Relaxed crystal structures

Sr3CuFe2O8 (Pmmm), relaxed in r2SCAN:
{"group": "Pmmm", "cell": {"a": 3.737, "b": 3.837, "c": 11.691}, "sites": [["Sr", "1a", 0, 0, 0], ["Sr", "2q", 0, 0, 0.3283], ["Cu", "1h", 0.5, 0.5, 0.5], ["Fe", "2t", 0.5, 0.5, 0.1672], ["O", "1d", 0.5, 0, 0.5], ["O", "1f", 0.5, 0.5, 0], ["O", "2r", 0, 0.5, 0.1703], ["O", "2s", 0.5, 0, 0.1674], ["O", "2t", 0.5, 0.5, 0.3399]]}

Na2CuFe2O6 (C2), relaxed in r2SCAN:
{"group": "C2", "cell": {"a": 4.995, "b": 8.976, "c": 5.618, "beta": 106.12}, "sites": [["Cu", "2a", 0, 0, 0], ["Fe", "2a", 0, 0.3355, 0], ["Fe", "2a", 0, 0.6671, 0], ["Na", "2b", 0, 0.1571, 0.5], ["Na", "2b", 0, 0.8382, 0.5], ["O", "4c", 0.7247, 0.0067, 0.1832], ["O", "4c", 0.722, 0.3107, 0.1938], ["O", "4c", 0.7529, 0.6743, 0.1891]]}

Na2CuFe2O6 (C2), relaxed in r2SCAN:
{"group": "C2", "cell": {"a": 5.089, "b": 8.745, "c": 5.7, "beta": 108.27}, "sites": [["Cu", "2a", 0, 0, 0], ["Fe", "2a", 0, 0.3323, 0], ["Fe", "2a", 0, 0.6672, 0], ["Na", "2b", 0, 0.1663, 0.5], ["Na", "2b", 0, 0.5012, 0.5], ["O", "4c", 0.7086, 0.0176, 0.191], ["O", "4c", 0.7289, 0.3264, 0.1852], ["O", "4c", 0.7479, 0.6672, 0.1893]]}

Na3CuFe2O6 (C2), relaxed in r2SCAN:
{"group": "C2", "cell": {"a": 5.508, "b": 8.67, "c": 5.69, "beta": 111.85}, "sites": [["Cu", "2a", 0, 0, 0], ["Fe", "2a", 0, 0.3263, 0], ["Fe", "2a", 0, 0.663, 0], ["Na", "2b", 0, 0.164, 0.5], ["Na", "2b", 0, 0.4987, 0.5], ["Na", "2b", 0, 0.8361, 0.5], ["O", "4c", 0.6931, 0.0093, 0.21], ["O", "4c", 0.7193, 0.3229, 0.1899], ["O", "4c", 0.7267, 0.6668, 0.208]]}

Na2CuFe2O6 (P1), relaxed in r2SCAN:
{"group": "P1", "cell": {"a": 5.074, "b": 4.992, "c": 5.74, "alpha": 82.62, "beta": 106.98, "gamma": 119.62}, "sites": [["Cu", "1a", 0, 0, 0], ["Fe", "1a", 0.3246, 0.665, -0.0097], ["Fe", "1a", 0.6706, 0.333, 0.0156], ["Na", "1a", 0.1732, 0.0018, 0.5034], ["Na", "1a", 0.5184, 0.6731, 0.5115], ["O", "1a", 0.4213, 0.0153, 0.1971], ["O", "1a", 0.0523, 0.3335, 0.1877], ["O", "1a", 0.7309, 0.6417, 0.1948], ["O", "1a", 0.5942, 0.0057, 0.82], ["O", "1a", 0.9196, 0.6502, 0.8184], ["O", "1a", 0.3159, 0.3378, 0.8169]]}

Na2CuFe2O6 (P312), relaxed in r2SCAN:
{"group": "P312", "cell": {"a": 5.033, "c": 5.548}, "sites": [["Cu", "1a", 0, 0, 0], ["Fe", "1c", "1/3", "2/3", 0], ["Fe", "1e", "2/3", "1/3", 0], ["Na", "1b", 0, 0, 0.5], ["Na", "1d", "1/3", "2/3", 0.5], ["O", "6l", 0.3301, -0.0222, 0.186]]}

Na2CuFe3O8 (C2/m), relaxed in r2SCAN:
{"group": "C2/m", "cell": {"a": 10.036, "b": 5.791, "c": 5.742, "beta": 106.96}, "sites": [["Cu", "2a", 0, 0, 0], ["Fe", "2b", 0, 0.5, 0], ["Fe", "4e", 0.25, 0.25, 0], ["Na", "4i", 0.2424, 0, 0.4968], ["O", "4i", 0.8548, 0, 0.178], ["O", "4i", 0.3531, 0, 0.181], ["O", "8j", 0.1254, 0.2513, 0.1834]]}

Na2CuFe3O8 (Pm), relaxed in r2SCAN:
{"group": "Pm", "cell": {"a": 4.966, "b": 5.739, "c": 5.83, "beta": 106.53}, "sites": [["Cu", "1a", 0, 0, 0], ["Fe", "1b", 0.017, 0.5, 0.034], ["Fe", "2c", 0.5051, 0.2495, 0.0102], ["Na", "1a", 0.191, 0, 0.5108], ["Na", "1b", 0.8104, 0.5, 0.5158], ["O", "1a", 0.4009, 0, 0.1826], ["O", "1b", 0.4212, 0.5, 0.1934], ["O", "2c", 0.8795, 0.2445, 0.1953], ["O", "1a", 0.5954, 0, 0.8333], ["O", "1b", 0.6042, 0.5, 0.838], ["O", "2c", 0.1299, 0.2524, 0.8289]]}

Na2CuFe3O8 (P1), relaxed in r2SCAN:
{"group": "P1", "cell": {"a": 4.964, "b": 5.763, "c": 5.887, "alpha": 75.1, "beta": 80.84, "gamma": 89.99}, "sites": [["Na", "1a", 0, 0, 0], ["Na", "1a", 0.3584, 0.4955, 0.0159], ["Cu", "1a", 0.9393, 0.3711, 0.5075], ["Fe", "1a", 0.437, 0.1224, 0.511], ["Fe", "1a", 0.4436, 0.6203, 0.5021], ["Fe", "1a", 0.938, 0.8662, 0.5114], ["O", "1a", 0.1303, 0.1527, 0.3218], ["O", "1a", 0.1427, 0.6745, 0.3309], ["O", "1a", 0.231, 0.8089, 0.687], ["O", "1a", 0.2469, 0.3387, 0.6941], ["O", "1a", 0.6196, 0.439, 0.3244], ["O", "1a", 0.6564, 0.9042, 0.3339], ["O", "1a", 0.7246, 0.5868, 0.6846], ["O", "1a", 0.7552, 0.0583, 0.6852]]}

Na2CuFe3O8 (C2/m), relaxed in r2SCAN:
{"group": "C2/m", "cell": {"a": 11.692, "b": 5.742, "c": 4.964, "beta": 106.85}, "sites": [["Cu", "2a", 0, 0, 0], ["Fe", "2b", 0, 0.5, 0], ["Fe", "4h", 0, 0.2484, 0.5], ["Na", "4i", 0.25, 0, 0.1907], ["O", "4i", 0.0876, 0, 0.4033], ["O", "4i", 0.5886, 0, 0.4108], ["O", "8j", 0.0914, 0.2482, 0.8762]]}

Na2CuFe3O8 (C2/m), relaxed in r2SCAN:
{"group": "C2/m", "cell": {"a": 10.78, "b": 5.603, "c": 5.906, "beta": 112.91}, "sites": [["Cu", "2a", 0, 0, 0], ["Fe", "2b", 0, 0.5, 0], ["Fe", "4e", 0.25, 0.25, 0], ["Na", "4i", 0.2373, 0, 0.495], ["O", "4i", 0.8465, 0, 0.1902], ["O", "4i", 0.3494, 0, 0.194], ["O", "8j", 0.115, 0.2643, 0.1782]]}

Na2CuFe3O8 (P2), relaxed in r2SCAN:
{"group": "P2", "cell": {"a": 5.396, "b": 5.552, "c": 5.812, "beta": 108.76}, "sites": [["Cu", "1a", 0, 0, 0], ["Fe", "1c", 0.5, 0.7557, 0], ["Fe", "1a", 0, 0.4989, 0], ["Fe", "1c", 0.5, 0.2504, 0], ["Na", "1b", 0, 0.8082, 0.5], ["Na", "1d", 0.5, 0.4619, 0.5], ["O", "2e", 0.6741, 0.0015, 0.1925], ["O", "2e", 0.6947, 0.5069, 0.1898], ["O", "2e", 0.2182, 0.2631, 0.1693], ["O", "2e", 0.2091, 0.7351, 0.1841]]}

Na2CuFe2O6 (C2), relaxed in r2SCAN+U:
{"group": "C2", "cell": {"a": 5.039, "b": 8.975, "c": 5.661, "beta": 106.27}, "sites": [["Cu", "2a", 0, 0, 0], ["Fe", "2a", 0, 0.3439, 0], ["Fe", "2a", 0, 0.6674, 0], ["Na", "2b", 0, 0.1659, 0.5], ["Na", "2b", 0, 0.8416, 0.5], ["O", "4c", 0.7351, 0.0054, 0.1961], ["O", "4c", 0.7234, 0.3316, 0.1942], ["O", "4c", 0.7429, 0.6702, 0.183]]}
